Relaxed surfaces of Li2ZrTeO6 (R3)

Miller indices refer to the conventional cell with roughly a = 5.2 Å, c = 13.8 Å. A slab's termination, or an adsorbate's site, needn't be the most stable one. Unless it was free, the lattice is the bulk crystal's, which may come from another functional.

A (01-15) slab (10 Li, 30 O, 5 Te and 5 Zr atoms), relaxed in r2SCAN with the first 18 atoms held:
50
Lattice="5.1672 0 0 2.5836 8.7799 0 0 0 26.5579" pbc="T T F"
O 6.223 4.119 11.264
O 4.507 7.921 11.509
O 3.427 3.112 11.889
Li 2.584 8.181 11.974
Te 2.584 4.823 12.222
O 6.811 6.474 12.408
O 0.684 1.559 12.854
O 4.184 5.502 13.012
Li 2.584 1.971 13.286
Zr 5.167 7.344 13.454
O 3.64 0.318 13.625
O 1.923 4.12 13.87
Li 5.167 4.379 14.336
O 3.427 8.091 14.251
Te 5.167 1.021 14.583
O 4.228 2.673 14.769
O 5.852 6.537 15.216
O 1.6 1.701 15.373
Te 5.056 3.792 7.56
O 4.08 5.36 7.586
O 3.31 0.317 8.183
O 1.556 4.367 8.19
Li 5.034 0.705 8.797
Zr 2.568 6.179 8.874
O 3.531 7.9 8.944
O 4.442 2.957 9.113
Li 2.531 3.106 9.636
O 5.995 6.824 9.606
Te 5.16 8.607 9.794
O 1.554 1.481 9.98
O 3.306 5.348 10.482
O 4.148 0.552 10.7
Li 5.184 5.797 11.027
Zr 5.167 2.33 11.156
Li 2.58 6.397 14.973
Zr 2.644 3.361 15.998
O 3.663 5.277 16.027
O 4.453 0.386 16.206
O 6.063 4.266 16.606
Te 5.223 5.941 17.009
O 4.488 7.694 17.356
O 3.116 2.986 17.82
O 6.89 6.568 17.816
Zr 2.668 8.365 17.787
Li 4.991 3.268 18.193
Li 2.798 4.918 18.405
O 4.627 5.236 18.612
O 0.586 1.41 18.752
Li 2.742 1.551 18.892
O 4.579 0.698 19.374

A (01-15) slab (20 Li, 60 O, 10 Te and 10 Zr atoms), relaxed in r2SCAN with the first 38 atoms held:
100
Lattice="9.1521 0 0 2.9174 9.9141 0 0 0 26.8908" pbc="T T F"
Li 5.138 1.181 11.257
Li 6.596 6.138 11.257
Zr 1.869 2.143 11.426
Zr 3.328 7.1 11.426
O 3.254 0.635 11.597
O 4.712 5.592 11.597
O 7.386 1.208 11.842
O 8.844 6.166 11.842
O 3.077 3.602 12.222
O 4.536 8.559 12.222
Li 8.177 2.98 12.307
Li 9.636 7.937 12.307
Te 4.956 3.928 12.555
Te 6.415 8.885 12.555
O 6.806 4.363 12.741
O 8.264 9.32 12.741
O 0.902 1.714 13.187
O 2.361 6.671 13.187
O 5.156 2.201 13.344
O 6.615 7.158 13.344
Li 2.22 4.733 13.619
Li 3.679 9.69 13.619
Zr 6.645 0.738 13.787
Zr 8.104 5.695 13.787
O 9.488 4.187 13.958
O 10.947 9.144 13.958
O 4.468 4.76 14.203
O 5.927 9.717 14.203
O 7.853 2.196 14.583
O 9.312 7.153 14.583
Li 3.801 1.575 14.668
Li 5.26 6.532 14.668
Te 9.732 2.523 14.916
Te 11.191 7.48 14.916
O 2.43 2.958 15.102
O 3.888 7.915 15.102
O 5.678 0.309 15.549
O 7.137 5.266 15.549
O 1.387 1.346 7.502
Te 3.21 1.776 7.759
O 5.263 2.293 7.812
Te 4.688 6.758 7.775
Li 6.659 0.965 7.867
O 6.477 7.138 7.983
O 3.693 -0.001 8.123
O 4.631 5.011 8.457
O 11.004 9.567 8.46
O 9.869 4.492 8.565
Li 3.811 9.756 8.606
Li 9.488 2.611 8.659
Li 10.88 7.718 9.123
O 7.568 2.136 9.191
Zr 6.108 3.584 9.19
Li 2.673 4.494 9.178
O 9.075 7.074 9.219
O 3.937 7.671 9.223
Zr 7.642 8.456 9.199
O 2.886 2.57 9.439
O 7.417 4.994 9.837
O 5.93 0.08 9.856
Te 9.322 5.322 10.14
Te 7.85 0.415 10.182
O 0.541 0.896 10.266
O 2.017 5.904 10.332
O 6.737 8.007 10.846
O 5.325 3.05 10.867
O 11.001 8.596 10.972
O 9.572 3.64 11.053
Li 6.343 3.525 15.17
Li 7.939 8.466 15.195
O 0.752 0.833 15.715
O 2.163 5.787 15.738
O 5.03 2.752 16.303
Zr 3.496 4.28 16.324
O 6.63 7.771 16.34
Zr 5.074 9.251 16.356
O 10.698 8.346 16.522
O 9.414 3.396 16.567
O 4.794 5.819 16.635
Li 8.634 0.161 17.104
O 3.53 0.699 17.091
Te 5.411 1.127 17.345
Te 6.521 6.118 17.295
O 7.303 1.647 17.519
O 8.407 6.01 17.801
O 3.947 9.117 17.857
Zr 8.213 3.408 18.081
Zr 9.682 7.584 18.07
O 3.084 3.913 18.189
O 6.471 4.38 18.191
O 8.765 9.371 18.193
Li 3.016 1.981 18.548
O 5.862 6.941 18.819
Li 3.882 7.518 18.806
Li 4.858 3.74 18.928
O 4.926 1.912 18.956
O 11.077 6.916 19.134
Li 2.041 5.046 19.23
O 9.384 2.562 19.634
O 9.545 3.932 19.64

A (01-12) slab (6 Li, 18 O, 3 Te and 3 Zr atoms), relaxed in r2SCAN with the first 14 atoms held:
30
Lattice="5.1672 0 0 0 5.5101 0 0 0 26.4166" pbc="T T F"
O 1.923 2.793 11.083
O 0.684 0.043 11.262
Li 0 3.226 11.392
Li 2.584 0.601 11.475
O 4.228 1.871 12.515
O 3.64 4.763 12.49
Te 0 0.299 13.055
Zr 2.584 3.104 13.087
O 1.6 1.251 13.477
O 0.843 4.121 13.487
O 4.507 0.37 14.845
O 3.268 3.131 15.025
Li 2.584 0.804 15.154
Li 0 3.688 15.237
O 3.38 2.593 7.535
Li 0.034 2.86 7.727
O 1.022 1.597 8.733
O 1.384 4.162 8.715
Te 2.582 2.703 9.179
Zr 5.153 0.006 9.399
O 3.452 1.065 9.8
O 4.042 3.804 9.814
O 1.171 2.278 16.298
O 1.713 5.008 16.267
Zr 0.021 0.65 16.659
Te 2.641 3.41 16.884
O 4.253 4.432 17.265
O 3.763 1.883 17.402
Li 0.041 3.271 18.414
O 1.87 3.547 18.543

A (2-1-13) slab (10 Li, 30 O, 5 Te and 5 Zr atoms), relaxed in r2SCAN with the first 16 atoms held:
50
Lattice="5.5101 0 0 2.4229 8.6157 0 0 0 25.9892" pbc="T T F"
O 1.034 2.904 10.963
Li 5.649 7.708 10.96
Te 2.721 2.334 11.72
Li 3.024 5.348 12.013
O 4.293 1.724 12.616
O 5.216 4.925 12.655
Zr 2.44 8.611 12.819
O 1.675 1.206 12.895
O 6.097 7.556 12.898
O 2.466 3.732 13.034
Li 5.649 3.06 13.216
O 3.456 6.871 13.219
Te 5.144 6.301 13.976
Li 3.024 0.699 14.269
O 5.216 0.276 14.911
O 6.716 5.692 14.873
O 3.382 2.332 7.63
Li 6.506 5.693 7.655
O 4.659 1.602 7.925
Li 3.775 4.138 8.051
O 2.809 5.724 8.101
O 3.54 8.391 8.438
Zr 2.977 0.559 8.47
O 5.523 4.472 8.539
O 6.477 7.507 8.684
Te 2.706 6.979 9.45
Li 5.672 1.526 9.743
O 2.843 0.925 10.43
Zr 5.521 4.677 10.391
O 4.269 6.456 10.417
O 3.714 3.531 10.678
O 1.667 5.902 10.681
O 2.389 8.417 10.801
Zr 2.436 3.943 14.983
O 6.112 2.91 15.191
O 4.061 5.244 15.234
Li 2.59 6.984 15.299
O 4.884 7.747 15.276
O 3.417 2.208 15.475
Te 5.14 1.656 16.292
Li 5.365 4.501 16.544
O 1.25 1.048 17.195
O 2.04 4.231 17.231
Zr 4.829 8.002 17.177
O 4.03 0.458 17.418
Li 2.83 2.425 17.506
O 4.781 2.984 17.547
O 3.002 6.896 17.465
O 5.772 6.238 17.982
Te 1.997 5.656 18.406

A (11-26) slab (12 Li, 36 O, 6 Te and 6 Zr atoms), relaxed in r2SCAN with the first 20 atoms held:
60
Lattice="7.5539 0 0 -3.5346 8.2224 0 0 0 24.5108" pbc="T T F"
Li 2.838 7.715 10.949
O 0.048 3.402 11.086
Li -0.845 7.755 11.064
O -1.106 5.786 11.192
O 0.984 0.523 11.334
Te 0.702 5.173 11.512
O 3.837 1.474 11.621
Zr 4.516 5.189 11.556
O 2.492 4.521 11.651
O 1.206 6.986 11.837
Li 2.838 2.844 12.674
Li -0.845 2.884 12.788
O 4.067 6.753 12.811
O 6.448 0.915 12.917
O 5.004 3.875 13.059
Te 0.702 0.302 13.236
Zr 4.516 0.318 13.281
O 0.303 4.826 13.346
O -1.043 7.873 13.375
O 1.206 2.115 13.561
Li 2.973 2.959 7.494
O 2.128 7.007 7.497
Li 6.271 1.26 7.609
O 3.658 4.802 7.564
O -1.627 6.125 7.818
O 0.354 0.141 7.92
O 4.541 2.023 7.911
Te 4.006 6.555 8.037
O -0.252 2.842 8.161
Li 5.624 3.816 8.163
Zr 0.313 6.65 8.322
O 2.423 2.44 9.359
O -0.021 8.191 9.402
Li 2.75 4.357 9.54
O 1.048 5.387 9.6
Zr 0.39 1.966 9.723
Te 4.23 1.806 9.77
O 5.982 1.071 9.949
O 3.756 6.342 9.867
O 4.677 3.646 10.085
Li 2.521 5.866 13.875
Li -0.937 6.02 14.006
O 4.09 1.835 14.476
O 2.89 4.201 14.649
O 1.418 7.185 14.817
Te 4.676 3.595 14.995
O -1.052 3.023 15.149
O -3.224 8.169 15.061
Zr 1.018 3.381 15.325
O -2.301 5.458 15.261
Zr -2.675 6.955 16.448
O 1.422 2.12 16.605
O 0.853 5.152 16.594
Te 1.191 6.972 16.673
Li 5.998 1.991 16.849
O 4.454 3.222 16.783
O -0.734 7.236 16.927
Li 3.248 1.702 16.989
O 3.039 6.632 17.183
O 4.899 0.468 17.293

A (10-17) slab (12 Li, 36 O, 6 Te and 6 Zr atoms), relaxed in r2SCAN with the first 22 atoms held:
60
Lattice="5.1672 0 0 -2.5836 11.4231 0 0 0 25.7563" pbc="T T F"
O 1.923 2.166 10.997
O -1.74 8.427 11.13
Te 2.584 0.408 11.343
Li 2.584 10.224 11.288
O 4.228 3.723 11.688
O 0.684 10.099 11.871
O 1.6 4.769 12.152
Zr 0 8.189 12.196
Li 2.584 6.495 12.336
O 1.056 0.011 12.464
O -0.661 6.256 12.812
O 3.427 1.095 12.944
Li 2.584 2.891 13.103
Te 0 4.498 13.158
O 1.644 7.813 13.503
O 0.684 2.766 13.686
Zr 0 0.856 14.01
O -0.983 8.859 13.967
Li 0 10.585 14.151
O 3.64 4.102 14.279
O 1.923 10.346 14.627
O 0.843 5.185 14.759
O 3.39 0.124 7.611
Te -0.052 3.57 7.831
O 0.674 1.852 7.925
O 1.623 6.985 8.137
Li 2.466 1.488 8.457
O -1.006 8.144 8.54
Li 0.081 9.636 8.591
Zr 2.357 11.393 8.602
O 3.489 3.202 8.694
Li 0.071 6.692 9.141
O 1.908 9.559 9.234
O 0.812 4.275 9.305
Te 2.615 7.745 9.463
O -0.894 11.186 9.809
O 3.373 5.957 10.021
O 4.206 0.768 10.354
Zr 2.609 4.208 10.423
O 1.121 7.353 10.727
Li 0.042 2.22 11.073
Li -0.002 6.942 14.831
Te 2.58 8.567 14.976
O 1.674 0.386 15.232
O 3.311 6.874 15.498
Zr 2.647 4.928 15.831
O 4.196 1.493 15.936
O 1.017 8.118 16.025
O 1.968 2.972 16.366
O -1.859 9.359 16.605
Te 2.476 1.19 16.707
Li 2.521 11.187 16.929
Li 0.114 2.839 17.063
O -0.861 4.635 17.154
Zr -0.034 9.075 17.428
O 0.701 11.056 17.519
O 1.06 1.076 17.872
O 3.052 5.063 17.855
Li -0.769 6.161 18.518
O -0.201 7.872 18.782
